Relaxed structures from a DFT study of one In atom on free-standing monolayer h-BN with a six-atom hole (one ring)

They can include metastable forms and reference structures, such as a clean host or a free molecule. Learned potentials proposed many of the starting structures, and made any amorphous part.

A slab (B33InN33, net moment 1 μB), relaxed in r2SCAN+rVV10:
67
Lattice="14.9964 0 0 -7.4982 12.9873 0 0 0 14" pbc="T T F"
N 3.741 0.714 7.003
N 6.235 0.726 7.006
N 8.718 0.727 7.009
N 11.197 0.708 7.014
B 2.58 1.49 6.989
B 4.996 1.451 7.001
B 7.473 1.453 7.005
B 9.931 1.459 7.009
B 12.166 1.621 7.008
N -0.013 2.844 6.991
N 2.481 2.877 6.984
N 4.985 2.892 6.992
N 7.479 2.898 7
N 9.972 2.902 7.005
N 12.49 2.917 7.001
B -1.179 3.59 6.995
B 1.181 3.572 6.986
B 3.738 3.619 6.986
B 6.231 3.624 6.993
B 8.718 3.629 6.999
B 11.205 3.65 7.001
N -1.253 5.048 6.994
N 1.239 5.041 6.986
N 3.739 5.056 6.984
N 6.235 5.065 6.988
N 8.731 5.067 6.994
N 11.233 5.067 6.998
B -2.491 5.773 6.996
B -0.002 5.768 6.99
B 2.48 5.773 6.985
B 4.984 5.79 6.984
B 7.481 5.792 6.989
B 9.981 5.79 6.996
N -2.5 7.212 6.998
N -0.003 7.213 6.993
N 2.494 7.219 6.986
N 4.994 7.233 6.983
N 7.489 7.235 6.986
N 9.99 7.225 6.996
B -3.746 7.939 7
B -1.247 7.934 6.999
B 1.245 7.937 6.992
B 8.742 7.946 6.992
B 3.741 7.961 6.986
B 6.237 7.962 6.983
N -3.741 9.373 7.008
N -1.248 9.375 7.005
N 1.243 9.378 6.998
N 3.748 9.397 6.991
N 6.251 9.418 6.981
N 8.75 9.397 6.993
B 7.498 10.05 6.979
B -4.973 10.133 7.011
B -2.493 10.097 7.01
B -0.001 10.097 7.004
B 2.495 10.102 6.998
B 4.987 10.201 6.993
N -4.968 11.538 7.028
N -2.488 11.541 7.013
N -0.006 11.544 7.007
N 2.481 11.545 7.006
N 5.012 11.595 7.009
B -3.757 12.231 7.016
B 3.78 12.201 7.01
B -1.251 12.262 7.009
B 1.243 12.257 7.008
In -6.923 12.462 6.972

A slab (B33InN33, net moment 1 μB), relaxed in r2SCAN+rVV10:
67
Lattice="14.9964 0 0 -7.4982 12.9873 0 0 0 14" pbc="T T F"
In 0.165 0.778 6.944
N 3.713 0.721 6.973
N 6.234 0.725 6.979
N 8.746 0.727 6.978
N 11.262 0.727 6.972
B 4.98 1.437 6.976
B 7.487 1.438 6.98
B 9.991 1.445 6.979
B 2.542 1.486 6.959
B 12.414 1.507 6.977
N -0.012 2.932 7.037
N 2.48 2.896 6.979
N 4.984 2.885 6.977
N 7.49 2.885 6.985
N 9.997 2.888 6.99
N 12.506 2.9 7
B -1.218 3.635 7.02
B 1.207 3.63 7.008
B 3.742 3.615 6.983
B 6.238 3.599 6.986
B 8.74 3.601 6.994
B 11.239 3.618 7.001
N 6.241 5.045 6.998
N 8.745 5.045 7.009
N -1.255 5.079 7.016
N 1.249 5.078 7.004
N 3.742 5.056 6.992
N 11.248 5.054 7.013
B -2.498 5.789 7.016
B -0.002 5.797 7.011
B 2.493 5.791 6.997
B 4.989 5.766 6.998
B 7.492 5.752 7.011
B 9.999 5.762 7.018
N -2.499 7.227 7.018
N 0.001 7.236 7.007
N 2.5 7.233 6.998
N 4.989 7.212 7.005
N 7.495 7.202 7.026
N 10.006 7.203 7.032
B 6.231 7.896 7.018
B 8.765 7.888 7.039
B -3.74 7.952 7.028
B -1.248 7.955 7.011
B 1.248 7.957 7
B 3.742 7.96 7
N -3.742 9.38 7.031
N -1.247 9.392 7.007
N 1.251 9.395 6.994
N 3.751 9.395 6.998
N 6.223 9.376 7.023
B 7.507 9.742 7.041
B -2.5 10.113 7.013
B 0 10.113 6.995
B 2.501 10.118 6.991
B -4.961 10.177 7.047
B 4.976 10.188 7.003
N -5.051 11.547 7.046
N -2.517 11.551 7
N -0.003 11.555 6.986
N 2.511 11.557 6.982
N 5.039 11.571 6.993
B -3.833 12.222 7.007
B 3.812 12.241 6.981
B -1.269 12.263 6.987
B 1.256 12.266 6.981
N 8.783 9.36 7.056
